Relaxed structures from a DFT study of an O vacancy near the interface of amorphous HfO2 on amorphous InGa3Zn2O8

They can include metastable forms and reference structures, such as a clean host or a free molecule. Learned potentials proposed many of the starting structures, and made any amorphous part.

A reaction's end (Ga30H2Hf40In10O159Zn20, charge +2), relaxed in r2SCAN:
261
Lattice="11 0 0 0 11 0 0 0 25.96" pbc="T T T"
O 6.326 8.355 0.015
Ga 0.899 4.876 0.19
O 0.749 1.291 0.303
O 0.681 7.886 0.65
O 4.538 5.742 0.742
Ga 1.867 9.251 0.672
O 4.238 10.981 0.668
O 3.52 8.438 0.935
Zn 4.767 1.904 1.015
O 10.261 5.799 0.95
In 9.74 2.469 1.083
O 7.681 9.967 1.338
Zn 7.29 0.883 1.71
O 1.842 5.485 1.702
O 7.201 5.872 1.721
Zn 7.1 7.955 1.82
In 9.761 9.869 1.865
O 0.993 10.333 1.885
Ga 1.414 1.288 2.103
O 6.244 2.615 2.131
Zn 5.739 4.572 2.139
Ga 4.529 9.773 2.115
O 3.162 2.028 2.179
O 0.566 3.004 2.35
Ga 0.503 6.758 2.257
O 9.13 7.807 2.26
O 9.347 0.891 2.465
In 3.48 6.758 2.508
O 8.88 3.705 2.563
Ga 8.896 5.572 2.557
Zn 2.66 3.833 2.707
O 5.251 8.081 2.88
O 5.765 0.063 2.978
O 1.686 7.91 3.063
O 4.254 4.895 3.387
O 3.315 10.174 3.44
O 10.595 5.78 3.554
Zn 4.039 1 3.724
Zn 7.57 2.823 3.667
Ga 1.48 9.686 3.749
Ga 0.183 4.047 3.877
O 1.179 0.746 4.031
O 10.31 9.668 3.985
O 8.164 6.094 4.269
In 10.096 0.824 4.525
O 1.91 4.231 4.546
In 9.114 7.954 4.482
Ga 6.765 10.671 4.458
O 7.16 8.908 4.64
Ga 5.513 7.919 4.724
O 8.019 1.015 4.917
O 3.4 6.875 4.853
O 10.243 2.974 5.033
O 6.573 3.598 5.063
Ga 3.458 5.04 5.18
O 3.686 1.969 5.276
Ga 7.212 5.21 5.542
O 1.617 9.311 5.586
O 5.877 6.446 5.705
O 5.883 0.236 5.962
In 1.907 1.246 6.03
Ga 2.761 8.019 6.123
Zn 5.067 2.909 6.177
O 4.582 8.695 6.302
O 9.758 7.905 6.447
O 10.837 0.34 6.545
Zn 0.033 9.321 6.712
Ga 7.464 1.105 6.776
Ga 10.45 3.413 6.812
O 4.079 4.532 6.846
Ga 4.746 10.379 7.103
O 1.065 2.668 7.313
O 7.941 5.199 7.254
O 10.539 5.163 7.287
O 3.034 0.005 7.39
Zn 5.657 7.221 7.419
O 6.323 2.33 7.559
O 9.099 2.317 7.566
Ga 9.12 6.629 7.617
O 2.036 7.457 7.713
O 8.342 10.753 7.763
Ga 9.948 0.634 8.217
O 7.41 7.657 8.214
Zn 0.925 5.903 8.283
O 5.8 10.42 8.586
In 7.695 3.615 8.67
O 0.388 9.859 8.665
Ga 4.205 4.669 8.789
Ga 7.45 9.429 8.847
O 4.546 6.661 8.884
Ga 2.208 10.35 8.914
Zn 1.769 2.671 9.028
O 3.774 2.867 9.141
Zn 5.476 1.525 9.167
O 10.203 6.925 9.204
Ga 2.853 7.403 9.453
O 6.015 4.631 9.585
O 2.367 5.479 9.596
O 3.477 9.187 9.573
O 1.959 0.79 9.984
Ga 10.716 8.718 10.019
O 9.92 1.028 10.051
O 7.183 2.052 10.074
O 8.94 9.357 10.129
In 6.328 6.652 10.19
O 8.863 4.177 10.438
O 6.42 8.844 10.477
O 1.339 7.87 10.595
Ga 9.556 5.889 10.669
Ga 4.862 9.889 10.701
O 4.855 0.709 10.778
O 1.125 3.158 10.764
Ga 8.305 0.93 11.006
Zn 0.499 0.477 11.164
In 3.341 2.011 11.199
O 8.152 6.879 11.184
Ga 1.843 4.825 11.409
Zn 7.213 3.474 11.54
O 3.547 4.048 11.666
O 10.976 5.351 11.681
Ga 7.945 8.816 11.686
O 5.081 6.712 11.867
O 0.089 9.634 11.856
In 10.263 3.149 11.994
O 7.682 10.69 12.212
O 4.5 9.385 12.414
O 8.351 2.107 12.495
Ga 4.736 5.086 12.508
Ga 1.143 8.077 12.493
O 2.107 6.365 12.814
O 2.848 0.987 12.949
O 0.004 1.316 12.858
O 6.229 4.131 12.972
Zn 5.683 8.074 13.206
O 1.31 3.782 13.322
O 10.586 7.45 13.408
O 7.583 8.264 13.383
Zn 10.366 10.411 13.473
Zn 3.444 10.247 13.656
O 9.717 4.202 13.794
Hf 0.235 5.557 13.847
Hf 7.415 0.811 14.074
Hf 1.593 2.016 14.08
O 2.106 8.644 14.083
O 4.278 5.259 14.353
Zn 8.92 7.506 14.529
O 5.736 2.028 14.691
Hf 3.172 6.94 14.704
O 8.9 10.673 14.739
Hf 5.697 4.019 15.023
O 4.911 7.961 14.989
O 0.469 10.706 15.088
O 8.491 2.141 15.327
O 1.644 5.693 15.346
O 6.105 10.622 15.293
O 3.07 2.507 15.503
O 7.287 5.074 15.583
O 10.05 5.97 15.603
O 3.276 10.612 15.562
O 0.475 2.111 15.78
Hf 9.091 4.109 15.765
Hf 9.941 0.831 16.104
Hf 4.603 1.008 16.097
O 7.941 7.901 16.165
Hf 1.568 9.452 16.171
Hf 6.157 8.865 16.436
O 2.693 7.661 16.62
O 10.983 8.105 16.736
O 5.402 3.925 17.026
O 10.935 4.092 17.017
Hf 0.65 6.193 17.04
Hf 1.831 2.967 17.151
O 10.101 10.378 17.529
O 5.93 1.184 17.625
O 5.46 7.176 17.554
O 8.421 4.267 17.698
Hf 9.129 8.491 17.749
Hf 6.829 5.625 17.779
O 9.511 1.821 17.892
O 3.476 1.855 17.902
O 7.484 9.699 17.924
O 2.164 4.818 17.992
O 4.941 9.684 18.008
O 2.172 10.047 17.951
Hf 3.667 8.073 18.442
O 1.034 1.755 18.602
O 8.234 6.836 18.674
Hf 5.269 2.831 18.782
Hf 10.023 3.64 18.859
O 10.747 5.756 18.892
O 1.643 7.512 19.028
Hf 6.379 10.915 19.215
Hf 10.049 0.414 19.266
Hf 2.629 0.493 19.331
O 6.054 4.767 19.409
O 10.123 8.436 19.587
O 3.826 6.434 19.676
O 6.895 2.077 19.799
Hf 1.777 5.604 19.869
O 4.595 0.908 20.01
O 8.831 4.518 20.241
O 3.192 9.342 20.21
O 0.732 10.763 20.231
O 8.345 10.786 20.157
O 0.712 3.897 20.299
O 4.165 3.428 20.41
Hf 9.451 6.485 20.42
O 9.806 2.092 20.482
Hf 0.949 8.744 20.555
O 6.112 9.715 20.972
Hf 4.769 5.292 21.133
O 2.336 1.597 21.181
Hf 7.647 3.21 21.268
O 0.406 6.762 21.286
O 8.012 7.657 21.297
Hf 0.531 2.327 21.513
O 2.663 5.532 21.724
Hf 8.048 9.584 21.799
Hf 4.361 9.024 21.895
Hf 4.22 1.99 21.952
O 6.649 4.867 21.965
O 5.273 7.153 22.045
O 10.243 9.375 22.04
O 9.134 5.704 22.446
O 2.164 8.44 22.373
O 6.244 2.112 22.512
O 4.25 10.953 22.524
O 4.247 3.934 22.888
Hf 7.233 6.631 22.926
O 8.715 2.821 22.966
Hf 1.663 6.609 23.024
O 0.47 3.538 23.103
O 0.387 0.952 23.265
O 7.237 8.667 23.524
O 8.613 10.801 23.491
Hf 10.529 10.231 23.745
Hf 9.64 4.41 23.884
H 0.13 8.22 24.008
O 3.165 1.662 24.072
O 4.269 8.949 24.072
H 2.092 9.292 24.215
Hf 7.162 2.187 24.391
O 3.14 6.356 24.378
O 0.298 5.883 24.499
O 5.819 5.92 24.471
Hf 1.29 2.245 24.636
Hf 4.112 10.92 24.564
O 6.106 0.29 24.695
O 8.492 6.47 24.713
Hf 4.195 4.453 24.767
O 1.872 9.996 24.863
O 8.057 3.886 25.116
Hf 7.508 9.916 25.188
O 5.442 2.956 25.385
O 2.349 3.876 25.434
Hf 4.661 7.416 25.374
O 10.709 3.518 25.525
Hf 10.118 7.327 25.471
O 9.606 9.377 25.509
Zn 7.191 5.432 25.838
O 8.248 1.238 25.876

A reaction's end (Ga30H2Hf40In10O159Zn20, charge +2), relaxed in r2SCAN:
261
Lattice="11 0 0 0 11 0 0 0 25.96" pbc="T T T"
O 6.317 8.378 0.019
Ga 0.896 4.902 0.183
O 0.619 1.329 0.331
Ga 1.832 9.304 0.577
O 4.22 10.988 0.647
O 4.526 5.74 0.729
O 0.73 7.857 0.657
O 3.49 8.461 0.922
Zn 4.743 1.886 0.997
O 10.249 5.783 0.977
In 9.728 2.48 1.083
O 7.664 9.99 1.334
Zn 7.261 0.895 1.713
O 1.833 5.481 1.71
O 7.19 5.885 1.715
Zn 7.09 7.977 1.815
In 9.746 9.901 1.877
O 0.986 10.33 1.897
Ga 1.376 1.287 2.114
O 6.208 2.617 2.13
Zn 5.728 4.577 2.127
Ga 4.499 9.778 2.098
O 3.129 2.022 2.164
O 9.137 7.816 2.205
Ga 0.506 6.76 2.281
O 0.552 3.015 2.375
O 9.313 0.914 2.475
In 3.463 6.771 2.491
O 8.843 3.703 2.553
Ga 8.882 5.564 2.557
Zn 2.649 3.83 2.712
O 5.231 8.083 2.865
O 5.742 0.067 2.974
O 1.674 7.889 3.121
O 4.244 4.907 3.377
O 3.31 10.175 3.448
O 10.575 5.785 3.566
Zn 4.025 1.007 3.712
Zn 7.542 2.817 3.662
Ga 1.48 9.684 3.737
Ga 0.185 4.061 3.896
O 1.157 0.746 4.038
O 10.275 9.673 3.991
O 8.146 6.105 4.256
In 10.076 0.835 4.53
In 9.094 7.959 4.47
Ga 6.742 10.667 4.452
O 1.911 4.26 4.556
O 7.134 8.902 4.621
Ga 5.475 7.907 4.713
O 7.999 1.014 4.918
O 3.433 6.899 4.855
O 10.233 2.984 5.039
O 6.562 3.603 5.064
Ga 3.47 5.058 5.175
O 3.673 1.971 5.269
Ga 7.209 5.213 5.538
O 1.61 9.328 5.586
O 5.882 6.452 5.711
O 5.873 0.233 5.965
In 1.899 1.234 6.028
Ga 2.755 8.035 6.119
Zn 5.056 2.908 6.174
O 4.577 8.7 6.314
O 9.746 7.906 6.439
O 10.822 0.341 6.547
Zn 0.017 9.325 6.701
Ga 7.449 1.101 6.774
Ga 10.447 3.414 6.817
O 4.078 4.538 6.844
Ga 4.742 10.38 7.112
O 7.945 5.198 7.248
O 1.06 2.659 7.314
O 10.541 5.164 7.289
O 3.032 0.011 7.396
Zn 5.656 7.234 7.419
O 6.315 2.332 7.559
O 9.094 2.321 7.569
Ga 9.122 6.629 7.614
O 2.04 7.456 7.709
O 8.333 10.757 7.767
Ga 9.94 0.641 8.215
O 7.41 7.656 8.222
Zn 0.931 5.903 8.277
O 5.796 10.419 8.597
In 7.693 3.617 8.665
O 0.389 9.854 8.661
Ga 4.209 4.673 8.785
O 4.551 6.663 8.887
Ga 7.45 9.429 8.85
Ga 2.205 10.349 8.914
Zn 1.774 2.669 9.024
O 3.776 2.872 9.142
Zn 5.473 1.532 9.17
O 10.204 6.925 9.202
Ga 2.857 7.405 9.448
O 6.019 4.632 9.589
O 2.372 5.48 9.593
O 3.476 9.189 9.577
O 1.959 0.789 9.986
O 9.92 1.031 10.05
Ga 10.718 8.714 10.013
O 7.183 2.056 10.074
O 8.944 9.358 10.129
In 6.335 6.655 10.189
O 8.868 4.178 10.436
O 6.426 8.845 10.483
O 1.342 7.866 10.593
Ga 9.562 5.89 10.668
Ga 4.867 9.893 10.697
O 4.857 0.714 10.783
O 1.134 3.159 10.764
Ga 8.306 0.934 11.004
Zn 0.496 0.471 11.158
In 3.337 2.012 11.2
O 8.159 6.879 11.189
Ga 1.852 4.828 11.404
Zn 7.219 3.48 11.535
O 3.554 4.047 11.671
O 10.982 5.349 11.683
Ga 7.955 8.818 11.686
O 5.093 6.707 11.873
O 0.092 9.63 11.856
In 10.269 3.152 11.99
O 7.687 10.693 12.211
O 4.514 9.387 12.414
O 8.355 2.111 12.495
Ga 4.747 5.08 12.512
Ga 1.151 8.075 12.489
O 2.117 6.361 12.811
O 0.005 1.315 12.851
O 2.85 0.981 12.95
O 6.243 4.13 12.978
Zn 5.699 8.076 13.2
O 1.319 3.777 13.327
O 10.601 7.446 13.414
O 7.599 8.27 13.387
Zn 10.377 10.411 13.472
Zn 3.449 10.244 13.652
O 9.727 4.202 13.797
Hf 0.251 5.553 13.85
Hf 7.425 0.816 14.069
Hf 1.59 2.008 14.077
O 2.119 8.644 14.073
O 4.293 5.253 14.361
Zn 8.94 7.51 14.528
O 5.741 2.026 14.694
Hf 3.191 6.941 14.692
O 8.909 10.676 14.734
Hf 5.717 4.018 15.028
O 4.936 7.955 14.987
O 0.484 10.712 15.088
O 8.495 2.143 15.329
O 1.665 5.698 15.348
O 6.122 10.621 15.294
O 3.068 2.487 15.505
O 7.305 5.07 15.595
O 10.072 5.964 15.61
O 3.291 10.599 15.567
O 0.464 2.121 15.772
Hf 9.114 4.107 15.768
Hf 9.944 0.83 16.103
Hf 4.61 1.001 16.096
O 7.971 7.904 16.168
Hf 1.579 9.451 16.171
Hf 6.183 8.866 16.424
O 2.728 7.669 16.604
O 0.002 8.1 16.735
O 5.421 3.92 17.037
O 10.954 4.09 17.028
Hf 0.676 6.19 17.047
Hf 1.834 2.953 17.147
O 10.108 10.374 17.524
O 5.934 1.176 17.627
O 5.487 7.157 17.55
O 8.444 4.269 17.706
Hf 6.844 5.597 17.79
Hf 9.15 8.493 17.757
O 3.482 1.848 17.904
O 9.512 1.811 17.895
O 7.503 9.7 17.933
O 2.188 4.793 17.998
O 4.962 9.666 17.99
O 2.136 10.054 17.959
Hf 3.721 8.032 18.419
O 1.03 1.745 18.596
O 8.232 6.842 18.699
Hf 5.272 2.818 18.796
Hf 10.04 3.621 18.866
O 10.765 5.746 18.901
O 1.68 7.455 18.963
Hf 6.396 10.919 19.212
Hf 10.07 0.401 19.267
Hf 2.64 0.499 19.335
O 6.076 4.739 19.428
O 10.174 8.438 19.573
O 3.842 6.41 19.686
O 6.909 2.058 19.797
Hf 1.794 5.569 19.871
O 4.601 0.901 20.01
O 8.848 4.505 20.246
O 3.225 9.335 20.151
O 8.377 10.771 20.188
O 0.716 3.885 20.307
O 0.739 10.746 20.253
O 4.171 3.415 20.426
Hf 9.458 6.475 20.399
O 9.824 2.077 20.482
Hf 1.064 8.725 20.451
O 6.106 9.751 20.994
O 2.331 1.602 21.168
Hf 4.779 5.275 21.154
Hf 7.643 3.213 21.271
O 0.403 6.797 21.284
O 8.13 7.744 21.364
Hf 0.529 2.32 21.536
O 2.654 5.507 21.737
Hf 4.331 9.004 21.909
Hf 7.958 9.652 21.857
Hf 4.206 1.979 21.987
O 6.667 4.881 21.976
O 5.304 7.158 22.008
O 10.403 9.281 22.117
O 2.229 8.378 22.248
H 10.322 8.337 22.326
O 9.138 5.724 22.441
O 6.238 2.099 22.498
O 4.186 10.935 22.531
O 4.268 3.941 22.9
Hf 7.233 6.66 22.933
O 8.7 2.831 22.965
Hf 1.691 6.618 23.034
O 0.466 3.546 23.118
O 0.367 0.97 23.27
O 7.157 8.7 23.535
O 8.737 10.711 23.528
Hf 9.626 4.423 23.884
O 3.129 1.686 24.045
O 4.248 8.908 24.045
Hf 10.728 10.228 23.955
H 0.11 8.208 24.065
Hf 7.097 2.202 24.405
O 3.144 6.346 24.378
O 0.285 5.916 24.518
O 5.818 5.948 24.463
Hf 3.895 10.845 24.563
O 6.04 0.282 24.676
Hf 1.259 2.259 24.66
O 8.49 6.518 24.707
Hf 4.181 4.476 24.782
O 1.786 10.163 24.902
O 8.033 3.908 25.104
Hf 7.48 9.983 25.184
O 5.423 2.978 25.399
O 2.337 3.875 25.443
Hf 4.66 7.443 25.388
O 10.689 3.554 25.525
Hf 10.094 7.333 25.571
O 9.677 9.422 25.602
Zn 7.183 5.459 25.831
O 8.204 1.238 25.853

A reaction's end (Ga30H2Hf40In10O159Zn20, charge +2), relaxed in r2SCAN:
261
Lattice="11 0 0 0 11 0 0 0 25.96" pbc="T T T"
Ga 0.93 4.977 0.123
O 0.637 1.353 0.335
O 0.692 7.827 0.618
Ga 1.809 9.278 0.56
O 4.229 10.984 0.65
O 4.548 5.736 0.739
O 3.482 8.445 0.899
Zn 4.747 1.878 0.971
In 9.735 2.512 1.068
O 10.241 5.679 1.075
O 7.639 9.989 1.326
Zn 7.257 0.898 1.694
O 1.844 5.481 1.694
O 7.195 5.847 1.727
Zn 7.043 7.948 1.781
In 9.728 9.943 1.819
O 9.127 7.818 1.877
O 0.965 10.314 1.88
Ga 1.374 1.286 2.107
O 6.203 2.599 2.14
Zn 5.719 4.55 2.144
Ga 4.494 9.777 2.081
O 3.13 2.017 2.16
Ga 0.539 6.724 2.304
O 0.555 3.012 2.405
O 9.327 0.925 2.468
In 3.489 6.757 2.455
O 8.853 3.657 2.614
Ga 8.871 5.496 2.579
Zn 2.628 3.822 2.707
O 5.234 8.084 2.851
O 5.739 0.061 2.975
O 1.699 7.887 3.084
O 4.232 4.897 3.378
O 3.313 10.171 3.44
O 10.562 5.819 3.611
Zn 4.036 1.011 3.7
Zn 7.521 2.767 3.684
Ga 1.496 9.674 3.708
Ga 0.172 4.065 3.914
O 10.197 9.611 3.922
O 1.14 0.707 4.027
O 8.126 6.144 4.228
Ga 6.737 10.658 4.448
In 10.066 0.824 4.518
In 9.08 7.955 4.523
O 1.899 4.287 4.554
O 7.127 8.892 4.61
Ga 5.449 7.905 4.707
O 3.448 6.914 4.844
O 7.992 1.011 4.915
O 6.543 3.625 5.048
O 10.239 2.974 5.055
Ga 3.465 5.069 5.168
O 3.661 1.967 5.263
Ga 7.204 5.224 5.532
O 1.578 9.297 5.552
O 5.89 6.466 5.714
O 5.87 0.231 5.961
In 1.886 1.223 6.018
Ga 2.751 8.039 6.114
Zn 5.042 2.913 6.172
O 4.569 8.706 6.31
O 10.808 0.322 6.527
O 9.748 7.904 6.471
Zn 0.032 9.313 6.728
Ga 7.444 1.093 6.781
Ga 10.444 3.407 6.833
O 4.071 4.548 6.836
Ga 4.736 10.385 7.112
O 7.952 5.194 7.231
O 1.048 2.631 7.321
O 10.539 5.157 7.306
Zn 5.652 7.244 7.421
O 3.013 10.991 7.38
O 6.311 2.335 7.548
O 9.087 2.311 7.571
Ga 9.115 6.625 7.638
O 2.027 7.473 7.704
O 8.334 10.748 7.762
Ga 9.941 0.632 8.215
O 7.407 7.654 8.226
Zn 0.923 5.913 8.289
O 5.797 10.429 8.588
In 7.688 3.618 8.665
O 0.381 9.87 8.666
Ga 4.203 4.683 8.78
O 4.543 6.676 8.883
Ga 7.446 9.431 8.855
Ga 2.203 10.357 8.921
Zn 1.774 2.674 9.025
O 3.775 2.879 9.132
Zn 5.471 1.541 9.168
O 10.202 6.931 9.212
Ga 2.852 7.417 9.446
O 6.015 4.646 9.563
O 2.369 5.492 9.589
O 3.479 9.199 9.572
O 1.96 0.798 9.988
O 9.918 1.031 10.048
Ga 10.713 8.729 10.027
O 7.179 2.06 10.075
O 8.938 9.363 10.132
In 6.327 6.66 10.192
O 8.859 4.185 10.432
O 6.421 8.854 10.48
O 1.341 7.885 10.589
Ga 9.552 5.896 10.677
Ga 4.863 9.9 10.704
O 4.848 0.72 10.775
O 1.136 3.169 10.762
Ga 8.304 0.938 11.007
Zn 0.498 0.486 11.165
In 3.338 2.027 11.202
O 8.15 6.887 11.189
Ga 1.851 4.84 11.405
Zn 7.226 3.482 11.547
O 3.556 4.064 11.654
O 10.979 5.354 11.675
Ga 7.947 8.825 11.693
O 5.091 6.721 11.874
O 0.089 9.644 11.856
In 10.275 3.154 11.995
O 7.682 10.7 12.216
O 4.51 9.394 12.416
O 8.364 2.115 12.494
Ga 4.741 5.094 12.512
Ga 1.151 8.088 12.491
O 2.113 6.375 12.799
O 0.016 1.323 12.862
O 2.858 1.002 12.953
O 6.226 4.127 12.972
Zn 5.694 8.084 13.215
O 1.319 3.789 13.323
O 10.592 7.461 13.4
O 7.594 8.275 13.392
Zn 10.373 10.421 13.48
Zn 3.457 10.262 13.656
O 9.723 4.21 13.788
Hf 0.242 5.567 13.838
Hf 7.422 0.82 14.084
Hf 1.604 2.026 14.089
O 2.117 8.656 14.075
O 4.281 5.269 14.354
Zn 8.933 7.525 14.544
O 5.742 2.034 14.705
Hf 3.184 6.959 14.702
O 8.907 10.683 14.749
Hf 5.696 4.026 15.031
O 4.926 7.974 14.996
O 0.469 10.708 15.096
O 8.502 2.15 15.334
O 1.649 5.718 15.329
O 6.12 10.632 15.3
O 3.078 2.514 15.517
O 7.288 5.087 15.573
O 10.053 5.982 15.59
O 3.284 10.625 15.556
O 0.489 2.106 15.791
Hf 9.092 4.121 15.755
Hf 9.948 0.836 16.122
Hf 4.615 1.01 16.116
O 7.967 7.92 16.187
Hf 1.58 9.463 16.176
Hf 6.179 8.881 16.449
O 2.704 7.676 16.616
O 10.987 8.119 16.746
O 5.412 3.931 17.028
O 10.941 4.098 17.005
Hf 0.643 6.2 17.021
Hf 1.84 2.958 17.165
O 5.951 1.187 17.637
O 5.469 7.194 17.553
O 10.12 10.394 17.557
O 8.424 4.288 17.687
Hf 6.839 5.649 17.776
Hf 9.149 8.509 17.787
O 9.522 1.837 17.906
O 3.494 1.862 17.92
O 7.502 9.711 17.948
O 2.204 10.065 17.939
O 2.177 4.832 17.965
O 4.962 9.703 18.004
Hf 3.68 8.106 18.437
O 1.041 1.726 18.601
O 8.234 6.852 18.686
Hf 5.297 2.833 18.785
Hf 10.02 3.661 18.848
O 10.744 5.79 18.866
O 1.657 7.543 19.027
Hf 6.418 10.937 19.244
Hf 10.111 0.447 19.289
Hf 2.65 0.484 19.359
O 6.058 4.788 19.398
O 10.13 8.449 19.642
O 3.837 6.464 19.682
O 6.93 2.081 19.802
Hf 1.803 5.63 19.827
O 4.617 0.903 20.031
O 0.723 3.931 20.231
O 8.838 4.529 20.239
O 3.215 9.383 20.193
O 0.768 10.731 20.248
O 8.401 10.802 20.182
O 4.216 3.408 20.419
Hf 9.459 6.494 20.426
O 9.85 2.124 20.51
Hf 0.99 8.725 20.584
O 6.148 9.744 21.008
Hf 4.799 5.281 21.114
O 2.33 1.649 21.184
Hf 7.681 3.21 21.29
O 0.412 6.722 21.279
O 8.03 7.681 21.301
Hf 0.562 2.457 21.54
O 2.68 5.414 21.674
Hf 8.077 9.6 21.816
Hf 4.364 9 21.896
Hf 4.237 1.972 21.972
O 6.674 4.865 21.963
O 5.31 7.142 22.028
O 10.325 9.369 22.203
O 2.268 8.24 22.251
O 9.135 5.737 22.444
O 6.272 2.095 22.502
O 4.166 10.934 22.533
O 4.29 3.923 22.887
Hf 7.245 6.644 22.922
O 8.733 2.881 23
Hf 1.692 6.463 22.982
O 0.537 3.707 23.118
O 0.324 1.117 23.269
O 7.291 8.674 23.538
O 8.588 10.889 23.49
Hf 10.519 10.405 23.814
Hf 9.619 4.497 23.943
H 0.355 8.255 23.928
O 4.291 8.904 24.03
O 3.146 1.705 24.076
H 0.983 8.624 24.164
Hf 7.161 2.15 24.39
O 3.146 6.306 24.36
O 5.819 5.915 24.463
O 0.22 6.034 24.574
Hf 3.871 10.838 24.561
O 6.028 0.289 24.695
Hf 1.284 2.3 24.673
O 8.493 6.397 24.74
Hf 4.221 4.436 24.756
O 1.839 10.166 24.905
O 8.083 3.834 25.199
Hf 7.441 9.969 25.172
O 5.473 2.967 25.397
O 2.363 3.907 25.445
Hf 4.638 7.418 25.353
O 10.733 3.584 25.523
O 9.634 9.381 25.472
Zn 7.128 5.36 25.843
O 8.252 1.197 25.87
Hf 9.873 7.311 25.867
O 6.309 8.351 25.949
